Relaxed point defects in HfSe3 (P21/m)

Each is one defect in a periodic cell, named by the atoms that it adds and removes. Nearby atoms may have rearranged, and its site needn't be the most stable one. Unless it was free, the lattice is the bulk crystal's, which may come from another functional.

Hf in place of one Se atom (Hf13Se35, charge -3, atomic moments summing to 0.7 μB), loosely relaxed in r2SCAN+rVV10:
48
Lattice="4.1542 0 9.3744 10.8088 0 -0.012 0 11.1782 0" pbc="T T T"
Hf 6.384 0.925 0.191
Se 7.274 6.516 1.5
Se 10.368 6.522 1.55
Se 4.76 2.655 1.64
Se 2.005 2.793 1.591
Se 10.324 2.799 1.575
Se 1.942 6.525 1.562
Se 4.886 6.513 1.57
Se 10.333 10.238 1.574
Se 2.016 10.262 1.6
Se 7.621 2.712 1.713
Se 7.615 10.319 1.704
Se 4.753 10.364 1.653
Hf 11.544 0.936 3.092
Hf 6.109 4.569 3.102
Hf 11.56 4.602 3.139
Hf 11.568 8.443 3.135
Hf 6.115 8.465 3.108
Hf 6.15 0.931 3.296
Se 8.813 4.723 4.105
Se 8.809 8.314 4.116
Se 8.844 0.934 4.217
Se 3.348 0.934 4.325
Se 3.408 4.581 4.253
Se 3.41 8.45 4.266
Se 6.105 6.516 5.041
Se 11.477 2.779 5.146
Se 11.509 6.526 5.088
Se 6.137 2.8 5.181
Se 6.128 10.241 5.188
Se 11.471 10.268 5.152
Hf 8.812 2.929 6.045
Hf 8.798 10.13 6.027
Hf 8.801 6.503 6.145
Hf 3.389 6.502 6.153
Hf 3.31 10.33 6.347
Hf 3.318 2.722 6.359
Se 4.746 0.928 7.652
Se 10.09 4.634 7.682
Se 4.647 4.673 7.731
Se 7.532 4.658 7.688
Se 4.618 8.373 7.749
Se 7.564 8.377 7.706
Se 10.051 8.42 7.704
Se 8.519 0.929 7.771
Se 12.474 0.934 7.831
Se 12.934 4.692 7.782
Se 12.953 8.337 7.783

Se in place of one Hf atom (Hf11Se37, charge +2), loosely relaxed in r2SCAN+rVV10:
48
Lattice="4.1542 0 9.3744 10.8088 0 -0.012 0 11.1782 0" pbc="T T T"
Se 1.886 3.29 1.348
Se 1.844 6.525 1.396
Se 1.918 9.766 1.362
Se 7.275 2.813 1.528
Se 7.281 6.514 1.514
Se 4.891 2.831 1.58
Se 10.412 2.941 1.587
Se 4.907 6.524 1.621
Se 10.328 6.533 1.587
Se 10.437 10.105 1.575
Se 4.913 10.218 1.566
Se 7.296 10.228 1.556
Hf 6.035 0.936 3.103
Hf 6.13 4.665 3.18
Hf 11.532 4.691 3.247
Hf 6.132 8.375 3.181
Hf 11.541 8.357 3.247
Se 11.212 0.941 3.693
Se 3.419 0.934 4.163
Se 3.421 4.647 4.191
Se 8.831 4.634 4.2
Se 3.42 8.385 4.19
Se 8.83 8.398 4.199
Se 8.76 0.934 4.296
Se 6.152 2.778 5.13
Se 6.153 10.267 5.125
Se 6.131 6.52 5.151
Se 11.528 6.525 5.204
Se 11.515 2.833 5.282
Se 11.505 10.227 5.268
Hf 3.474 2.748 6.139
Hf 3.43 6.518 6.137
Hf 8.813 6.519 6.138
Hf 3.476 10.282 6.134
Hf 8.79 2.829 6.236
Hf 8.783 10.21 6.231
Se 4.635 4.664 7.704
Se 4.636 8.376 7.692
Se 4.68 0.929 7.754
Se 7.629 0.936 7.842
Se 10.009 0.925 7.783
Se 13.109 0.923 7.802
Se 13.06 4.62 7.75
Se 7.631 4.691 7.793
Se 10.025 4.689 7.776
Se 10.021 8.348 7.768
Se 7.628 8.358 7.805
Se 13.06 8.403 7.753

Se in place of one Hf atom (Hf11Se37, charge +1, atomic moments summing to 0.7 μB), loosely relaxed in r2SCAN+rVV10:
48
Lattice="4.1542 0 9.3744 10.8088 0 -0.012 0 11.1782 0" pbc="T T T"
Se 1.873 3.056 1.407
Se 1.917 9.993 1.438
Se 7.277 2.804 1.524
Se 10.379 6.54 1.529
Se 7.302 10.228 1.548
Se 4.884 2.808 1.605
Se 10.366 2.774 1.647
Se 1.946 6.537 1.576
Se 4.965 6.526 1.572
Se 7.348 6.513 1.6
Se 4.914 10.238 1.588
Se 10.413 10.267 1.621
Hf 6.05 0.933 3.134
Hf 6.135 4.658 3.196
Hf 11.559 4.687 3.171
Hf 6.146 8.382 3.199
Hf 11.564 8.381 3.202
Se 11.043 0.967 3.494
Se 3.464 0.919 4.17
Se 8.833 4.637 4.188
Se 3.434 4.652 4.186
Se 3.439 8.388 4.186
Se 8.836 8.392 4.195
Se 8.695 0.922 4.295
Se 6.149 2.789 5.147
Se 6.163 10.256 5.15
Se 11.5 2.827 5.204
Se 6.129 6.521 5.162
Se 11.537 6.518 5.163
Se 11.503 10.235 5.21
Hf 3.453 2.751 6.121
Hf 3.429 6.523 6.14
Hf 8.818 6.514 6.129
Hf 3.457 10.279 6.129
Hf 8.81 2.839 6.225
Hf 8.822 10.197 6.23
Se 13.028 4.622 7.717
Se 4.624 8.388 7.733
Se 13.046 8.4 7.743
Se 4.642 0.933 7.775
Se 7.638 0.931 7.807
Se 10.021 0.931 7.792
Se 13.067 0.925 7.754
Se 4.603 4.649 7.75
Se 7.623 4.687 7.779
Se 10.016 4.687 7.793
Se 10.028 8.342 7.781
Se 7.635 8.355 7.801

Se in place of one Hf atom (Hf11Se37, charge -1, atomic moments summing to 0.7 μB), loosely relaxed in r2SCAN+rVV10:
48
Lattice="4.1542 0 9.3744 10.8088 0 -0.012 0 11.1782 0" pbc="T T T"
Se 1.933 3.084 1.324
Se 1.924 9.948 1.315
Se 10.417 6.524 1.528
Se 4.867 2.781 1.641
Se 7.28 2.807 1.558
Se 4.969 6.521 1.556
Se 7.353 6.521 1.622
Se 7.277 10.237 1.565
Se 4.862 10.264 1.643
Se 10.435 2.712 1.674
Se 1.987 6.518 1.655
Se 10.428 10.321 1.686
Hf 11.592 4.643 3.147
Hf 6.059 0.933 3.226
Hf 6.132 4.647 3.2
Hf 6.131 8.396 3.2
Hf 11.594 8.401 3.154
Se 11.219 0.937 3.45
Se 3.514 0.931 4.25
Se 3.443 4.645 4.2
Se 8.84 4.644 4.173
Se 3.441 8.395 4.2
Se 8.838 8.394 4.178
Se 8.6 0.928 4.288
Se 11.543 6.518 5.132
Se 6.133 2.837 5.196
Se 11.534 2.812 5.182
Se 6.135 6.522 5.155
Se 6.13 10.209 5.196
Se 11.534 10.234 5.184
Hf 3.418 6.519 6.139
Hf 8.844 6.518 6.111
Hf 3.466 2.764 6.156
Hf 8.796 2.804 6.173
Hf 8.795 10.235 6.175
Hf 3.462 10.276 6.157
Se 10.024 0.927 7.744
Se 4.628 4.675 7.744
Se 10.048 4.661 7.741
Se 4.637 8.361 7.724
Se 10.051 8.365 7.733
Se 4.658 0.93 7.805
Se 7.639 0.937 7.841
Se 13.08 0.937 7.799
Se 7.652 4.694 7.771
Se 13.044 4.653 7.76
Se 7.661 8.354 7.786
Se 13.058 8.396 7.781
